Relaxed crystal structures

Ti2Nb2C3N (R-3m), relaxed in r2SCAN:
{"group": "R-3m", "cell": {"a": 3.101, "c": 30.423}, "sites": [["Nb", "6c", 0, 0, 0.1235], ["Ti", "6c", 0, 0, 0.3742], ["N", "3a", 0, 0, 0], ["C", "3b", 0, 0, 0.5], ["C", "6c", 0, 0, 0.2532]]}

Ti3Ta3C4N2 (P-3m1), relaxed in r2SCAN:
{"group": "P-3m1", "cell": {"a": 3.094, "c": 15.114}, "sites": [["Ti", "1a", 0, 0, 0], ["N", "2d", "1/3", "2/3", 0.0782], ["Ti", "2d", "1/3", "2/3", 0.8387], ["C", "2c", 0, 0, 0.2413], ["Ta", "2d", "1/3", "2/3", 0.3268], ["C", "2d", "1/3", "2/3", 0.5862], ["Ta", "1b", 0, 0, 0.5]]}

TiMoC2 (I41/amd), relaxed in PBEsol:
{"group": "I4_1/amd", "origin": 1, "cell": {"a": 4.301, "c": 8.598}, "sites": [["Ti", "4a", 0, 0, 0], ["Mo", "4b", 0, 0, 0.5], ["C", "8e", 0, 0, 0.2466]]}

Ti4Ta3C4N3 (R-3m), relaxed in r2SCAN:
{"group": "R-3m", "cell": {"a": 3.082, "c": 52.636}, "sites": [["N", "3a", 0, 0, 0], ["Ti", "6c", 0, 0, 0.356], ["N", "6c", 0, 0, 0.7121], ["Ti", "6c", 0, 0, 0.0692], ["C", "6c", 0, 0, 0.4255], ["Ta", "6c", 0, 0, 0.7835], ["C", "6c", 0, 0, 0.1419], ["Ta", "3b", 0, 0, 0.5]]}

Hf2Ti3NbC2N4 (P-3m1), relaxed in PBEsol:
{"group": "P-3m1", "cell": {"a": 3.099, "c": 15.064}, "sites": [["Nb", "1a", 0, 0, 0], ["C", "2d", "1/3", "2/3", 0.0868], ["Ti", "2d", "1/3", "2/3", 0.8364], ["N", "2c", 0, 0, 0.2482], ["Hf", "2d", "1/3", "2/3", 0.3345], ["N", "2d", "1/3", "2/3", 0.5798], ["Ti", "1b", 0, 0, 0.5]]}

Ti3Nb2C3N2 (R-3m), relaxed in r2SCAN:
{"group": "R-3m", "cell": {"a": 3.083, "c": 37.713}, "sites": [["Ti", "3a", 0, 0, 0], ["N", "6c", 0, 0, 0.698], ["Ti", "6c", 0, 0, 0.3983], ["C", "6c", 0, 0, 0.0967], ["Nb", "6c", 0, 0, 0.7983], ["C", "3b", 0, 0, 0.5]]}

Ti4Ta4C5N3 (R-3m), relaxed in r2SCAN:
{"group": "R-3m", "cell": {"a": 3.092, "c": 60.389}, "sites": [["N", "3a", 0, 0, 0], ["Ti", "6c", 0, 0, 0.6863], ["N", "6c", 0, 0, 0.3728], ["Ti", "6c", 0, 0, 0.0603], ["C", "6c", 0, 0, 0.7469], ["Ta", "6c", 0, 0, 0.4349], ["C", "6c", 0, 0, 0.1234], ["Ta", "6c", 0, 0, 0.8119], ["C", "3b", 0, 0, 0.5]]}

Ti4Nb4C5N3 (R-3m), relaxed in r2SCAN:
{"group": "R-3m", "cell": {"a": 3.096, "c": 60.609}, "sites": [["N", "3a", 0, 0, 0], ["Ti", "6c", 0, 0, 0.6862], ["N", "6c", 0, 0, 0.3727], ["Ti", "6c", 0, 0, 0.0602], ["C", "6c", 0, 0, 0.7464], ["Nb", "6c", 0, 0, 0.4348], ["C", "6c", 0, 0, 0.1233], ["Nb", "6c", 0, 0, 0.8118], ["C", "3b", 0, 0, 0.5]]}

Ti3Nb2C3N2 (R3m), relaxed in r2SCAN:
{"group": "R3m", "cell": {"a": 3.052, "c": 38.317}, "sites": [["Nb", "3a", 0, 0, 0], ["C", "3a", 0, 0, 0.3679], ["Ti", "3a", 0, 0, 0.7319], ["N", "3a", 0, 0, 0.0983], ["Ti", "3a", 0, 0, 0.4654], ["C", "3a", 0, 0, 0.8285], ["Nb", "3a", 0, 0, 0.1976], ["C", "3a", 0, 0, 0.9004], ["Ti", "3a", 0, 0, 0.5972], ["N", "3a", 0, 0, 0.2968]]}

Ti3Nb2C3N2 (P-3m1), relaxed in r2SCAN:
{"group": "P-3m1", "cell": {"a": 3.056, "c": 12.762}, "sites": [["Ti", "1a", 0, 0, 0], ["N", "2d", "1/3", "2/3", 0.0935], ["Ti", "2d", "1/3", "2/3", 0.8049], ["C", "2c", 0, 0, 0.2859], ["Nb", "2d", "1/3", "2/3", 0.3943], ["C", "1b", 0, 0, 0.5]]}

Ti3Nb2C3N2 (P63mc), relaxed in r2SCAN:
{"group": "P6_3mc", "cell": {"a": 3.073, "c": 25.264}, "sites": [["Ti", "2b", "1/3", "2/3", 0], ["N", "2b", "1/3", "2/3", 0.5483], ["Ti", "2a", 0, 0, 0.0996], ["C", "2b", "1/3", "2/3", 0.1447], ["Nb", "2b", "1/3", "2/3", 0.6992], ["C", "2b", "1/3", "2/3", 0.2527], ["Nb", "2a", 0, 0, 0.3042], ["C", "2b", "1/3", "2/3", 0.8561], ["Ti", "2b", "1/3", "2/3", 0.405], ["N", "2a", 0, 0, 0.4542]]}

Ti2NbC2N (P63/mmc), relaxed in PBEsol:
{"group": "P6_3/mmc", "cell": {"a": 3.045, "c": 15.045}, "sites": [["N", "2a", 0, 0, 0], ["Nb", "2b", 0, 0, 0.25], ["Ti", "4f", "1/3", "2/3", 0.084], ["C", "4f", "1/3", "2/3", 0.6602]]}
